Relaxed surfaces of Co3FeGe (R-3m)

Miller indices refer to the conventional cell with roughly a = 4.0 Å, c = 24.6 Å. A slab's termination, or an adsorbate's site, needn't be the most stable one. Unless it was free, the lattice is the bulk crystal's, which may come from another functional.

A (1 0 -1 10) slab (36 Co, 12 Fe and 12 Ge atoms, net moment 92.4 μB), relaxed in r2SCAN:
60
Lattice="4.003 0 0 0 14.1707 0 0 0 24.2376" pbc="T T F"
Ge 0 0.006 6.894
Ge 0 8.574 6.974
Fe 0 2.852 7.129
Fe 0 5.686 7.084
Co 2.001 10.014 7.143
Co 2.001 1.403 7.206
Co 2.001 4.28 7.16
Co 2.001 7.123 7.15
Co 0 11.388 7.159
Co 2.001 12.767 7.179
Co 2.001 0.032 9.081
Co 0 1.405 9.087
Co 0 4.303 9.072
Fe 2.001 5.701 9.078
Co 0 7.12 9.086
Fe 2.001 8.542 9.071
Co 0 9.927 9.132
Ge 2.001 11.369 9.118
Co 0 12.84 9.126
Ge 2.001 2.861 9.156
Ge 0 0.063 11.136
Co 2.001 1.433 11.117
Co 0 2.856 11.105
Co 2.001 4.289 11.105
Ge 0 5.669 11.143
Co 2.001 7.118 11.08
Fe 0 8.509 11.098
Co 2.001 9.948 11.119
Fe 0 11.374 11.102
Co 2.001 12.776 11.145
Fe 2.001 0.044 13.14
Ge 2.001 2.884 13.094
Co 0 4.264 13.133
Co 2.001 5.697 13.132
Co 0 7.12 13.121
Ge 2.001 8.49 13.102
Co 0 9.947 13.093
Fe 2.001 11.35 13.136
Co 0 12.775 13.119
Co 0 1.435 13.157
Ge 0 5.691 15.082
Co 2.001 9.883 15.112
Ge 0 11.354 15.12
Co 2.001 12.797 15.106
Fe 0 0.011 15.166
Co 2.001 1.433 15.152
Fe 0 2.852 15.16
Co 2.001 4.249 15.166
Co 2.001 7.148 15.151
Co 0 8.521 15.156
Co 0 7.149 17.032
Co 0 1.43 17.088
Co 0 4.273 17.078
Fe 2.001 5.701 17.109
Co 0 9.956 17.058
Co 2.001 11.335 17.079
Co 0 12.709 17.094
Fe 2.001 2.866 17.153
Ge 2.001 8.546 17.344
Ge 2.001 14.15 17.264

A (11-20) slab (36 Co, 12 Fe and 12 Ge atoms, net moment 91.5 μB), relaxed in r2SCAN:
60
Lattice="6.9334 0 0 2.3111 8.2021 0 0 0 24.1475" pbc="T T F"
Ge 4.638 1.655 6.901
Ge 4.606 6.547 6.901
Co 0 0 7.13
Co 6.946 2.476 7.131
Fe 2.289 3.29 7.059
Co 4.622 4.101 7.115
Fe 6.956 4.912 7.059
Co 2.298 5.727 7.131
Co 2.313 0.813 7.158
Co 6.932 7.389 7.158
Co 3.467 0 9.039
Fe 5.763 3.28 9.046
Fe 3.482 4.922 9.046
Co 5.726 0.832 9.069
Ge 1.116 1.622 9.092
Co 3.463 2.462 9.057
Co 1.156 4.101 9.061
Co 5.781 5.74 9.057
Ge 8.128 6.58 9.092
Co 3.519 7.37 9.069
Co 0 0 11.058
Co 2.322 0.823 11.057
Ge 4.632 1.618 11.101
Co 6.927 2.498 11.074
Fe 2.317 3.269 11.062
Co 4.622 4.101 11.081
Fe 6.928 4.933 11.062
Co 2.317 5.704 11.074
Ge 4.613 6.584 11.101
Co 6.923 7.379 11.057
Ge 1.165 1.618 13.047
Ge 8.08 6.584 13.047
Co 3.467 0 13.09
Co 5.789 0.823 13.091
Co 3.461 2.498 13.074
Fe 5.783 3.269 13.086
Co 1.156 4.101 13.067
Fe 3.461 4.933 13.086
Co 5.784 5.704 13.074
Co 3.456 7.379 13.091
Co 0 0 15.109
Co 2.259 0.832 15.079
Ge 4.583 1.622 15.055
Co 6.93 2.462 15.091
Fe 2.296 3.28 15.101
Co 4.622 4.101 15.086
Fe 6.949 4.922 15.101
Co 2.315 5.74 15.091
Ge 4.662 6.58 15.055
Co 6.985 7.37 15.079
Co 3.467 0 17.018
Co 5.78 0.813 16.989
Co 3.48 2.476 17.017
Co 1.156 4.101 17.033
Co 5.765 5.727 17.017
Co 3.465 7.389 16.989
Fe 5.755 3.29 17.088
Fe 3.489 4.912 17.088
Ge 1.171 1.655 17.247
Ge 8.073 6.547 17.247

A (0001) slab (12 Co, 4 Fe and 4 Ge atoms, net moment 30.6 μB), relaxed in r2SCAN with the first 8 atoms held:
20
Lattice="4.003 0 0 -2.0015 3.4667 0 0 0 29.6528" pbc="T T F"
Fe 0 0 11.938
Co 0 2.311 12.772
Fe 2.001 1.156 13.606
Co 0 0 14.381
Ge 0 2.311 15.272
Co 2.001 1.156 16.044
Co 0 0 16.873
Co 0 2.311 17.702
Ge 0 0 7.105
Co 0 2.311 7.878
Co 2.001 1.156 8.504
Co 0 0 9.52
Ge 0 2.311 10.282
Co 2.001 1.156 11.138
Ge 2.001 1.156 18.485
Co 0 0 19.347
Fe 0 2.311 20.165
Co 2.001 1.156 21.038
Fe 0 0 21.739
Co 0 2.311 22.478

A (10-17) slab (30 Co, 10 Fe and 10 Ge atoms, net moment 77.3 μB), relaxed in r2SCAN with the first 18 atoms held:
50
Lattice="4.003 0 0 -2.0015 11.5198 0 0 0 26.2444" pbc="T T F"
Co 0 8.053 11.013
Ge 2.001 9.414 11.294
Co 0 10.86 11.491
Fe 0 0.703 11.77
Co 2.001 2.109 12.007
Fe 0 3.514 12.244
Co 2.001 4.877 12.522
Ge 0 6.323 12.719
Co 2.001 7.684 13
Co 0 9.086 13.241
Co 2.001 10.487 13.481
Ge 2.001 0.328 13.762
Co 0 1.774 13.959
Fe 2.001 3.137 14.238
Co 0 4.543 14.475
Fe 2.001 5.948 14.712
Co 0 7.311 14.991
Ge 2.001 8.757 15.187
Co 0.008 8.878 7.164
Fe 2.007 10.276 7.393
Co 2.008 0.087 7.64
Ge 0.006 1.529 7.683
Co 2.007 2.852 8.125
Co 0.006 4.19 8.361
Co 2.006 5.536 8.6
Ge 0 6.946 8.713
Co 2.012 8.424 8.969
Fe 0.007 9.814 9.284
Co 2.006 11.22 9.552
Fe 2.004 1.098 9.788
Co 0.002 2.433 10.065
Ge 2.004 3.86 10.292
Co 0.004 5.27 10.542
Co 2.01 6.677 10.725
Co 0 10.147 15.494
Co 2.001 11.517 15.766
Co 2.002 1.364 15.944
Ge 0 2.793 16.198
Co 2.002 4.217 16.417
Fe 0 5.57 16.684
Co 2.002 6.971 16.932
Fe 0 8.421 17.3
Co 2.002 9.754 17.429
Ge 0 11.141 17.822
Co 0 1.079 17.883
Co 2.002 2.427 18.108
Co 0 3.787 18.357
Ge 2.001 5.117 18.786
Co 0 6.563 18.798
Fe 2.002 7.954 19.04
